Relaxed structures from a DFT study of In on Al's site near the interface of amorphous Al2O3 on amorphous InGaZnO4

They can include metastable forms and reference structures, such as a clean host or a free molecule. Learned potentials proposed many of the starting structures, and made any amorphous part.

A periodic cell (Al51Ga20In21O158Zn20), relaxed in r2SCAN:
270
Lattice="11 0 0 0 11 0 0 0 25.6374" pbc="T T T"
O 7.635 9.449 0.184
O 0.314 9.91 0.236
Ga 8.333 3.683 0.318
In 2.552 3.936 0.466
Zn 3.503 0.526 0.692
O 5.809 7.167 0.652
Zn 7.034 0.184 0.797
In 9.474 9.046 0.947
Ga 5.722 5.273 1.066
O 9.054 5.26 1.081
In 10.988 6.141 1.093
In 3.626 7.495 1.084
O 1.428 7.72 1.117
O 5.822 3.183 1.176
O 3.867 5.377 1.287
O 3.058 2.189 1.639
O 9.071 2.611 1.636
Zn 10.97 2.925 1.585
O 3.353 9.786 1.592
O 0.384 0.991 1.7
Zn 1.475 9.63 1.848
O 0.942 4.479 2.16
O 5.825 0.255 2.387
O 8.764 10.58 2.407
O 9.666 7.529 2.466
Ga 5.793 2.093 2.585
O 6.42 5.525 2.858
Zn 8.478 5.781 2.908
Ga 10.332 0.309 3.031
O 4.315 7.686 3.089
Ga 2.825 2.021 3.434
Zn 8.853 2.868 3.532
O 0.374 9.738 3.471
In 4.271 9.873 3.499
O 1.063 6.727 3.699
O 7.155 2.08 3.832
O 4.583 2.67 3.89
Ga 10.725 7.976 3.932
Zn 4.992 4.682 3.956
Ga 1.337 4.88 3.951
O 2.883 0.35 4.144
In 7.371 10.906 4.136
O 9.358 4.55 4.257
Zn 2.882 7.116 4.275
In 6.045 7.308 4.285
O 1.623 3.014 4.361
O 10.098 1.449 4.466
O 3.21 5.184 4.548
O 6.019 9.373 4.487
O 7.936 6.9 4.996
Zn 1.568 10.18 5.024
O 2.946 8.837 5.119
Ga 5.705 2.422 5.504
O 6.167 4.23 5.528
O 8.756 10.07 5.486
Zn 0.111 2.971 5.649
O 10.635 8.126 5.735
O 6.571 0.89 5.944
O 0.85 4.926 5.887
In 8.275 4.996 5.958
O 5.048 6.831 6.119
In 2.784 4.056 6.371
In 9.757 0.563 6.479
O 4.128 2.338 6.586
In 8.656 8.243 6.583
Zn 0.28 6.555 6.717
O 0.81 10.754 6.725
In 3.872 8.307 6.928
O 9.702 2.654 7.008
Zn 2.725 0.939 7.09
O 1.479 2.536 7.172
O 4.128 10.406 7.31
Zn 5.638 5.399 7.363
O 9.398 6.318 7.387
O 1.721 7.706 7.608
In 6.341 10.833 7.675
O 7.419 4.455 7.793
O 7.033 8.824 7.8
Ga 0.794 9.317 7.913
O 3.983 4.524 8.026
O 8.422 0.44 8.145
In 8.067 2.577 8.511
Ga 4.386 2.728 8.554
O 6.054 1.901 8.65
O 10.102 9.079 8.655
In 0.226 3.072 8.785
Zn 8.524 5.548 9.027
O 4.181 8.333 9.041
O 3.311 1.182 9.107
Ga 3.856 10.228 9.221
O 5.922 6.124 9.26
O 1.938 9.786 9.353
O 10.922 1.147 9.544
O 9.425 3.836 9.642
Zn 2.235 7.604 9.567
In 6.295 8.159 9.652
O 5.681 10.401 9.812
O 1.657 3.947 9.997
In 9.334 10.952 10.003
Zn 1.632 0.551 10.095
O 8.302 7.09 10.244
Ga 9.965 7.944 10.178
Ga 4.678 5.306 10.32
O 4.505 3.443 10.385
O 0.467 6.96 10.385
Zn 6.089 1.287 10.554
O 8.04 1.541 10.581
O 3.188 6.422 10.752
Ga 2.841 3.059 11.183
O 9.7 9.406 11.344
In 1.157 5.357 11.598
O 2.151 1.447 11.677
In 9.178 2.88 11.711
O 3.394 9.376 11.785
O 5.417 5.944 12.009
Zn 7.518 6.312 11.982
Ga 4.216 7.526 11.955
O 5.899 8.493 11.972
O 5.188 1.227 12.228
O 10.962 3.664 12.268
O 8.094 4.553 12.385
Zn 5.015 10.331 12.371
O 2.78 4.266 12.55
O 10.073 1.08 12.761
Ga 0.897 1.323 13
Ga 9.771 9.023 13.169
O 8.304 7.778 13.266
Ga 2.282 9.152 13.27
Zn 4.307 4.936 13.416
O 0.53 8.345 13.387
O 3.236 7.38 13.483
O 0.482 5.676 13.612
Ga 5.875 2.051 13.68
O 7.725 2.196 13.762
Ga 6.678 8.455 13.787
O 1.548 10.805 13.835
O 5.816 3.861 14.002
Al 7.707 4.066 14.035
Al 0.051 4.027 14.06
O 6.251 10.213 14.074
O 0.953 2.514 14.353
Al 0.613 7.056 14.616
O 9.485 9.99 14.696
In 9.28 1.126 14.787
O 9.405 3.787 14.812
O 7.424 5.604 14.999
O 3.143 9.295 15.058
O 5.689 7.621 15.22
Al 3.616 7.552 15.303
O 5.269 1.461 15.375
O 4.069 5.729 15.359
O 10.21 7.32 15.626
Al 1.961 10.505 15.553
O 1.939 6.844 15.711
Al 6.174 10.956 15.673
Al 5.781 5.693 15.792
O 3.032 3.467 15.906
Al 8.654 6.535 15.942
O 0.622 4.324 15.995
Al 1.387 2.568 16.092
Al 2.37 5.117 16.102
O 7.802 0.382 16.24
Al 9.813 9.036 16.22
O 2.233 1.035 16.309
O 8.132 8.238 16.326
O 0.551 9.668 16.296
Al 4.569 2.784 16.41
O 10.543 1.948 16.547
Al 9.818 3.671 16.641
O 5.737 4.099 16.737
O 5.539 9.768 16.808
Al 6.484 8.209 16.92
O 8.91 5.218 17.112
O 8.095 2.882 17.216
O 3.882 7.718 17.299
O 6.539 6.374 17.372
Al 7.279 4.391 17.567
O 2.76 10.223 17.743
Al 7.873 1.247 17.773
O 4.293 1.958 17.942
O 2.27 5.35 17.884
Al 4.202 9.345 17.864
Al 1.009 9.648 17.988
Al 2.637 1.095 18.134
O 1.543 2.636 18.078
O 10.015 9.313 18.275
Al 2.68 6.969 18.385
O 10.367 3.679 18.497
Al 10.891 1.876 18.591
O 6.494 0.572 18.664
O 1.331 8.068 18.694
O 6.72 8.476 18.715
O 0.839 0.226 18.793
O 9.291 1.012 18.804
Al 1.161 4.32 18.843
Al 7.103 6.731 19.113
O 7.405 4.689 19.31
O 8.819 6.711 19.32
Al 9.38 4.973 19.425
Al 5.118 1.544 19.478
O 4.573 9.363 19.65
Al 9.479 10.464 19.569
O 0.176 5.655 19.732
In 10.532 7.71 19.756
Al 6.42 9.965 19.795
O 3.293 0.913 19.909
O 3.524 6.755 19.918
O 0.475 1.921 20.42
O 2.134 4.103 20.352
O 5.964 6.362 20.412
O 5.936 2.796 20.517
O 8.045 10.229 20.504
Al 1.048 0.18 20.65
Al 4.908 7.771 20.73
Al 6.131 4.599 20.841
O 5.554 0.351 20.875
O 2.177 9.729 20.906
O 10.571 10.152 20.919
Al 3.831 10.531 20.944
Al 2.963 5.51 21.047
O 9.544 4.447 21.093
O 6.271 8.794 21.41
Al 1.435 2.913 21.476
O 4.367 4.627 21.727
Al 10.937 5.553 21.759
O 10.216 7.229 21.758
Al 6.552 1.612 21.863
O 1.69 6.474 21.877
Al 1.975 8.276 21.996
O 3.769 8.128 22.093
Al 7.641 9.622 22.145
O 8.212 2.189 22.296
O 7.132 4.749 22.366
O 0.996 0.474 22.453
O 2.793 2.36 22.502
Al 8.742 3.98 22.549
O 0.643 3.99 22.582
Al 10.635 10.222 22.84
O 3.884 10.843 22.782
O 6.958 0.057 23.03
Al 4.168 3.366 22.963
O 9.104 9.181 23.018
O 5.607 2.355 23.179
Al 2.476 0.79 23.293
O 0.899 8.945 23.274
O 9.855 5.476 23.414
Al 9.473 7.331 23.459
O 5.097 6.338 23.749
Al 4.274 7.818 23.731
Al 6.673 5.714 23.767
Al 5.352 10.757 23.805
Al 8.642 1.554 23.924
O 7.711 7.145 24.049
O 10.042 0.484 24.179
O 9.283 3.289 24.243
Al 0.012 4.1 24.244
O 5.45 9.052 24.264
O 4.077 3.447 24.72
O 2.873 8.01 24.738
O 2.123 0.536 24.947
Al 1.084 8.392 25.013
Al 5.68 2.529 25.072
O 10.363 7.632 25.06
O 7.46 1.814 25.246
O 6.795 4.585 25.158
O 1.073 5.187 25.171
Al 6.7 8.147 25.155
O 5.146 0.736 25.265
O 0.577 2.663 25.296
Al 0.432 0.798 25.479

A periodic cell (Al51Ga20In21O158Zn20), relaxed in HSE06:
270
Lattice="11 0 0 0 11 0 0 0 25.6374" pbc="T T T"
O 7.583 9.443 0.212
Ga 8.306 3.73 0.303
O 0.25 9.888 0.27
In 2.59 3.936 0.487
Zn 3.514 0.525 0.648
O 5.708 7.181 0.646
Zn 6.904 0.197 0.658
Ga 5.694 5.293 1.061
O 8.991 5.308 1.07
In 10.957 6.112 1.134
In 3.579 7.499 1.079
O 1.387 7.692 1.126
In 9.402 9.049 1.056
O 5.831 3.194 1.162
O 3.843 5.379 1.283
O 3.044 2.187 1.627
O 9.078 2.667 1.614
Zn 10.993 2.867 1.619
O 3.334 9.795 1.583
O 0.381 0.94 1.733
Zn 1.461 9.626 1.849
O 0.92 4.46 2.182
O 5.811 0.266 2.327
O 9.66 7.51 2.518
O 8.801 10.54 2.492
Ga 5.813 2.087 2.564
O 6.385 5.549 2.848
Zn 8.446 5.778 2.924
Ga 10.365 0.272 3.094
O 4.293 7.689 3.077
Ga 2.845 2.007 3.43
Zn 8.855 2.842 3.525
O 0.406 9.706 3.504
In 4.273 9.87 3.464
O 1.077 6.704 3.715
O 7.164 2.038 3.814
O 4.602 2.651 3.872
Zn 5.002 4.66 3.971
Ga 1.356 4.86 3.966
Ga 10.749 7.952 3.951
O 2.901 0.333 4.124
In 7.382 10.895 4.14
O 9.305 4.539 4.259
Zn 2.893 7.102 4.287
In 6.018 7.317 4.283
O 1.643 2.994 4.362
O 6.027 9.374 4.408
O 10.113 1.441 4.491
O 3.218 5.164 4.562
O 7.893 6.895 5.007
Zn 1.608 10.166 5.045
O 2.975 8.823 5.133
Ga 5.706 2.399 5.502
O 6.177 4.2 5.52
O 8.747 10.072 5.517
Zn 0.139 2.947 5.678
O 10.62 8.103 5.742
O 6.571 0.871 5.941
O 0.862 4.907 5.889
In 8.254 5.002 5.955
O 5.049 6.837 6.115
In 2.793 4.038 6.378
In 9.77 0.539 6.506
O 4.143 2.329 6.582
In 8.648 8.225 6.565
Zn 0.282 6.543 6.727
O 0.817 10.735 6.733
In 3.881 8.306 6.938
O 9.737 2.607 7.04
Zn 2.756 0.942 7.116
O 1.501 2.537 7.195
O 4.16 10.398 7.303
Zn 5.641 5.4 7.372
O 9.39 6.312 7.37
O 1.726 7.706 7.622
In 6.381 10.827 7.679
O 7.436 4.438 7.781
O 7.061 8.819 7.802
Ga 0.819 9.319 7.942
O 3.998 4.504 8.001
O 8.444 0.432 8.169
In 8.096 2.57 8.519
Ga 4.423 2.728 8.558
O 6.089 1.903 8.657
O 10.142 9.088 8.696
In 0.243 3.046 8.811
Zn 8.549 5.535 9.016
O 4.213 8.333 9.025
O 3.352 1.178 9.107
Ga 3.898 10.224 9.201
O 5.941 6.123 9.262
O 1.988 9.787 9.355
O 10.969 1.123 9.558
O 9.44 3.817 9.639
Zn 2.257 7.602 9.58
In 6.314 8.151 9.643
O 5.716 10.39 9.787
O 1.642 3.964 10.009
In 9.377 10.951 10.019
Zn 1.683 0.542 10.119
O 8.333 7.08 10.24
Ga 9.986 7.946 10.201
Ga 4.713 5.316 10.347
O 4.508 3.461 10.37
O 0.492 6.97 10.431
Zn 6.144 1.252 10.556
O 8.093 1.531 10.595
O 3.236 6.442 10.752
Ga 2.847 3.089 11.168
O 9.723 9.406 11.364
In 1.167 5.37 11.634
O 2.168 1.483 11.68
In 9.195 2.879 11.738
O 3.415 9.371 11.814
O 5.45 5.944 12.017
Zn 7.552 6.299 11.983
Ga 4.245 7.53 11.968
O 5.921 8.489 11.959
O 5.263 1.222 12.237
O 10.942 3.728 12.285
O 8.112 4.541 12.404
Zn 5.018 10.334 12.413
O 2.813 4.3 12.521
O 10.117 1.109 12.785
Ga 0.937 1.333 13.02
Ga 9.793 8.986 13.181
O 8.321 7.766 13.254
Ga 2.297 9.123 13.286
Zn 4.346 4.919 13.416
O 0.548 8.325 13.441
O 3.261 7.373 13.49
Ga 5.937 2.053 13.69
O 0.554 5.677 13.674
O 7.786 2.206 13.791
Ga 6.704 8.445 13.779
O 1.589 10.803 13.816
O 5.865 3.858 14.011
Al 0.059 4.045 14.078
Al 7.75 4.073 14.064
O 6.269 10.197 14.07
O 0.993 2.56 14.335
Al 0.643 7.049 14.69
O 9.486 9.965 14.688
In 9.307 1.088 14.796
O 9.437 3.852 14.853
O 7.468 5.593 15.044
O 3.158 9.278 15.056
O 5.723 7.606 15.201
O 4.113 5.717 15.327
Al 3.658 7.54 15.302
O 5.306 1.453 15.364
Al 1.998 10.513 15.531
O 10.23 7.305 15.692
Al 6.192 10.941 15.666
O 3.07 3.435 15.843
Al 5.813 5.68 15.795
O 1.993 6.821 15.753
Al 8.666 6.517 16.023
Al 1.404 2.563 16.074
O 0.671 4.304 16.086
Al 2.453 5.086 16.084
O 7.815 0.359 16.229
Al 9.826 9.046 16.221
O 2.253 1.04 16.282
O 8.146 8.227 16.349
O 0.573 9.7 16.261
Al 4.592 2.773 16.395
O 10.534 1.906 16.466
Al 9.808 3.61 16.667
O 5.738 4.098 16.737
O 5.552 9.757 16.783
Al 6.479 8.192 16.912
O 8.064 2.858 17.201
O 8.919 5.191 17.208
O 3.978 7.695 17.283
O 6.574 6.36 17.366
Al 7.26 4.366 17.592
O 2.823 10.264 17.692
Al 7.864 1.219 17.762
O 4.312 1.971 17.93
O 2.511 5.252 17.858
Al 4.226 9.331 17.852
Al 1.101 9.694 17.931
Al 2.673 1.106 18.117
O 1.545 2.602 18.051
O 10.019 9.33 18.205
Al 2.74 6.917 18.318
O 10.306 3.527 18.485
O 1.463 8.101 18.5
O 6.479 0.544 18.645
Al 10.889 1.825 18.609
Al 1.168 4.314 18.646
O 6.662 8.464 18.703
O 0.853 0.215 18.789
O 9.284 0.95 18.77
O 0.117 5.702 18.953
Al 7.067 6.736 19.133
Al 9.434 5.025 19.244
O 7.386 4.694 19.322
In 10.599 7.621 19.33
O 8.765 6.754 19.421
Al 5.119 1.513 19.471
O 4.531 9.348 19.646
Al 9.448 10.415 19.556
Al 6.367 9.947 19.784
O 3.331 0.911 19.88
O 3.409 6.757 19.953
O 1.901 4.209 20.343
O 0.45 1.897 20.417
O 5.87 6.352 20.372
O 5.975 2.773 20.48
O 8.002 10.155 20.461
Al 0.982 0.173 20.665
Al 4.815 7.765 20.745
Al 6.131 4.59 20.796
O 5.559 0.333 20.872
O 2.086 9.748 20.877
Al 3.756 10.496 20.93
O 9.761 4.677 20.972
O 10.466 10.27 20.961
Al 2.959 5.451 21.055
O 0.104 7.464 21.266
O 6.206 8.766 21.426
Al 1.306 2.963 21.461
O 4.371 4.534 21.645
Al 6.59 1.634 21.82
Al 0.085 5.713 21.883
Al 1.714 8.152 21.861
O 3.62 8.203 22.043
Al 7.6 9.592 22.098
O 1.868 6.22 22.196
O 8.252 2.308 22.253
O 7.175 4.825 22.306
Al 8.853 4.162 22.403
O 0.951 0.464 22.476
O 2.683 2.41 22.499
O 0.455 3.934 22.638
O 3.852 10.912 22.747
Al 10.608 10.205 22.814
Al 4.133 3.323 22.915
O 9.075 9.042 22.936
O 6.986 0.066 22.983
O 5.598 2.349 23.133
O 9.784 5.858 23.145
Al 2.425 0.802 23.278
O 0.815 8.911 23.318
O 5.042 6.414 23.636
Al 6.591 5.734 23.715
Al 9.296 7.427 23.737
Al 4.158 7.874 23.663
Al 5.341 10.81 23.715
Al 8.692 1.682 23.868
O 9.983 0.482 24.155
O 9.305 3.489 24.201
O 7.593 7.151 24.167
O 5.369 9.106 24.236
Al 0.089 3.887 24.327
O 4.059 3.444 24.68
O 2.835 8.024 24.78
O 2.106 0.484 24.937
Al 5.704 2.6 25.023
Al 1.046 8.4 25.034
O 6.712 4.598 25.112
O 5.179 0.772 25.214
O 7.492 1.914 25.176
O 0.999 5.083 25.217
O 10.278 7.65 25.204
Al 6.566 8.196 25.178
O 0.549 2.525 25.331
Al 0.409 0.705 25.495

A periodic cell (Al51Ga20In21O158Zn20), relaxed in HSE06:
270
Lattice="11 0 0 0 11 0 0 0 25.6374" pbc="T T T"
O 7.628 9.43 0.184
O 0.289 9.901 0.22
Ga 8.331 3.693 0.306
In 2.557 3.94 0.456
O 5.789 7.176 0.625
Zn 6.962 0.157 0.738
Zn 3.486 0.535 0.675
In 9.462 9.037 0.942
Ga 5.709 5.286 1.05
O 9.06 5.264 1.062
In 10.989 6.133 1.068
In 3.618 7.501 1.061
O 1.423 7.713 1.093
O 5.811 3.179 1.167
O 3.857 5.39 1.25
O 3.031 2.198 1.63
O 9.064 2.636 1.631
Zn 10.97 2.918 1.557
O 3.344 9.79 1.578
O 0.362 0.979 1.678
Zn 1.465 9.631 1.818
O 0.933 4.48 2.155
O 5.816 0.257 2.36
O 9.683 7.522 2.443
O 8.782 10.541 2.432
Ga 5.81 2.086 2.572
O 6.402 5.541 2.841
Zn 8.472 5.769 2.884
Ga 10.339 0.294 3.027
O 4.308 7.693 3.062
Ga 2.834 2.019 3.428
Zn 8.856 2.845 3.534
O 0.394 9.731 3.461
In 4.267 9.875 3.47
O 1.081 6.722 3.691
O 7.16 2.047 3.822
O 4.596 2.655 3.875
Ga 1.357 4.877 3.939
Ga 10.745 7.969 3.9
Zn 5.005 4.663 3.956
O 2.889 0.343 4.12
In 7.375 10.894 4.122
O 9.311 4.546 4.256
Zn 2.894 7.112 4.262
In 6.023 7.318 4.268
O 1.639 3.014 4.359
O 6.018 9.375 4.428
O 10.114 1.437 4.46
O 3.222 5.176 4.544
O 7.898 6.904 4.986
Zn 1.581 10.172 5.019
O 2.961 8.832 5.113
Ga 5.703 2.406 5.499
O 6.171 4.21 5.519
O 8.735 10.082 5.502
Zn 0.129 2.976 5.661
O 10.607 8.114 5.694
O 6.566 0.877 5.938
O 0.866 4.93 5.872
In 8.245 5.016 5.941
O 5.053 6.849 6.112
In 2.79 4.05 6.36
In 9.762 0.556 6.471
In 8.64 8.234 6.537
O 4.137 2.339 6.582
Zn 0.276 6.567 6.692
O 0.807 10.744 6.721
In 3.871 8.316 6.918
O 9.731 2.62 7.02
Zn 2.745 0.955 7.1
O 1.493 2.551 7.184
O 4.151 10.409 7.289
Zn 5.632 5.408 7.371
O 9.387 6.334 7.356
O 1.713 7.727 7.611
In 6.378 10.834 7.67
O 7.435 4.458 7.777
O 7.067 8.831 7.801
Ga 0.813 9.342 7.943
O 3.986 4.513 7.996
O 8.442 0.451 8.149
In 8.086 2.583 8.506
Ga 4.409 2.739 8.557
O 6.08 1.916 8.662
O 10.14 9.11 8.709
In 0.238 3.046 8.799
Zn 8.556 5.55 9.005
O 4.201 8.342 9.012
O 3.339 1.186 9.104
Ga 3.889 10.237 9.182
O 5.924 6.129 9.271
O 1.983 9.799 9.357
O 10.963 1.137 9.578
O 9.437 3.824 9.631
Zn 2.247 7.608 9.568
In 6.298 8.157 9.63
O 5.705 10.395 9.78
O 1.633 3.958 10.012
In 9.37 10.95 9.992
Zn 1.679 0.551 10.131
O 8.323 7.085 10.244
Ga 9.975 7.958 10.208
O 4.487 3.471 10.376
Ga 4.696 5.325 10.358
O 0.476 6.973 10.418
Zn 6.139 1.256 10.556
O 8.088 1.53 10.59
O 3.219 6.456 10.757
Ga 2.832 3.088 11.183
O 9.695 9.419 11.369
In 1.143 5.366 11.616
O 2.159 1.478 11.705
In 9.189 2.881 11.727
O 3.388 9.382 11.839
O 5.428 5.957 12.031
Zn 7.536 6.305 11.986
Ga 4.218 7.544 11.979
O 5.893 8.504 11.977
O 5.242 1.226 12.235
O 10.946 3.699 12.283
O 8.091 4.536 12.399
Zn 4.999 10.342 12.416
O 2.788 4.307 12.533
O 10.097 1.117 12.82
Ga 0.923 1.328 13.044
Ga 9.764 9.015 13.19
O 8.294 7.783 13.273
Ga 2.278 9.144 13.312
Zn 4.309 4.948 13.432
O 0.525 8.347 13.424
O 3.246 7.378 13.51
O 0.497 5.683 13.634
Ga 5.889 2.058 13.698
O 7.733 2.201 13.801
Ga 6.668 8.453 13.791
O 1.56 10.806 13.872
O 5.82 3.866 14.019
Al 0.052 4.039 14.075
Al 7.716 4.065 14.055
O 6.241 10.205 14.098
O 0.991 2.554 14.36
Al 0.611 7.053 14.646
O 9.478 9.985 14.713
In 9.277 1.118 14.808
O 9.413 3.81 14.83
O 7.431 5.596 15.026
O 3.134 9.283 15.086
O 5.696 7.614 15.231
Al 3.615 7.543 15.324
O 5.268 1.461 15.383
O 4.071 5.726 15.381
O 10.2 7.311 15.646
Al 1.964 10.498 15.593
O 1.939 6.837 15.736
Al 6.171 10.956 15.689
Al 5.783 5.681 15.804
O 3.035 3.469 15.93
O 0.624 4.327 16.024
Al 8.645 6.529 15.979
Al 1.387 2.577 16.105
Al 2.37 5.114 16.125
Al 9.809 9.027 16.228
O 7.795 0.386 16.25
O 2.226 1.04 16.322
O 0.542 9.661 16.314
Al 4.568 2.78 16.423
O 8.133 8.233 16.354
O 10.539 1.949 16.536
Al 9.822 3.67 16.651
O 5.738 4.091 16.75
O 5.537 9.764 16.818
Al 6.476 8.2 16.927
O 8.915 5.213 17.146
O 8.098 2.882 17.229
O 3.883 7.714 17.311
O 6.546 6.364 17.377
Al 7.279 4.388 17.576
O 2.749 10.217 17.731
Al 7.871 1.248 17.781
O 4.289 1.949 17.948
O 2.268 5.349 17.903
Al 4.195 9.343 17.864
Al 0.999 9.64 18.004
Al 2.631 1.094 18.14
O 1.537 2.633 18.085
O 10.02 9.301 18.294
Al 2.677 6.969 18.392
O 10.365 3.668 18.504
Al 10.891 1.872 18.595
O 6.492 0.573 18.669
O 1.328 8.063 18.71
O 6.694 8.46 18.722
O 0.837 0.222 18.798
O 9.295 1.003 18.798
Al 1.151 4.316 18.845
Al 7.093 6.72 19.121
O 7.39 4.688 19.316
O 8.808 6.708 19.328
Al 9.37 4.972 19.415
Al 5.112 1.536 19.48
O 4.561 9.366 19.648
Al 9.479 10.463 19.571
O 0.163 5.649 19.726
In 10.524 7.693 19.749
Al 6.409 9.961 19.794
O 3.292 0.908 19.906
O 3.524 6.754 19.92
O 0.475 1.917 20.419
O 2.123 4.106 20.354
O 5.957 6.358 20.42
O 5.926 2.792 20.517
O 8.038 10.22 20.491
Al 1.038 0.179 20.654
Al 4.905 7.772 20.723
Al 6.121 4.596 20.845
O 5.547 0.349 20.874
O 2.166 9.731 20.906
O 10.56 10.16 20.924
Al 3.821 10.527 20.939
Al 2.957 5.51 21.044
O 9.531 4.451 21.085
O 6.263 8.8 21.4
Al 1.428 2.913 21.471
O 4.356 4.621 21.727
Al 10.927 5.55 21.749
O 10.223 7.23 21.749
Al 6.547 1.615 21.855
O 1.688 6.475 21.869
Al 1.967 8.275 21.99
O 3.762 8.138 22.082
Al 7.635 9.624 22.132
O 8.202 2.196 22.29
O 7.121 4.743 22.369
O 0.982 0.473 22.451
O 2.778 2.359 22.502
Al 8.735 3.986 22.541
O 0.627 3.988 22.57
Al 10.624 10.219 22.833
O 3.871 10.849 22.771
O 6.957 0.06 23.015
Al 4.161 3.354 22.954
O 9.094 9.176 23.003
O 5.593 2.34 23.172
Al 2.461 0.787 23.285
O 0.889 8.943 23.264
O 9.849 5.474 23.4
Al 9.472 7.329 23.447
O 5.103 6.362 23.73
Al 4.27 7.833 23.718
Al 6.667 5.717 23.761
Al 5.345 10.77 23.774
Al 8.632 1.562 23.914
O 7.71 7.142 24.036
O 10.023 0.483 24.163
O 9.27 3.295 24.234
Al 0.004 4.088 24.23
O 5.449 9.067 24.244
O 4.073 3.442 24.709
O 2.869 8.015 24.725
O 2.105 0.527 24.935
O 10.358 7.627 25.046
Al 1.072 8.39 24.999
Al 5.675 2.529 25.063
Al 6.69 8.144 25.13
O 5.139 0.731 25.248
O 7.449 1.816 25.231
O 6.786 4.596 25.16
O 1.066 5.159 25.168
O 0.556 2.648 25.274
Al 0.412 0.791 25.461
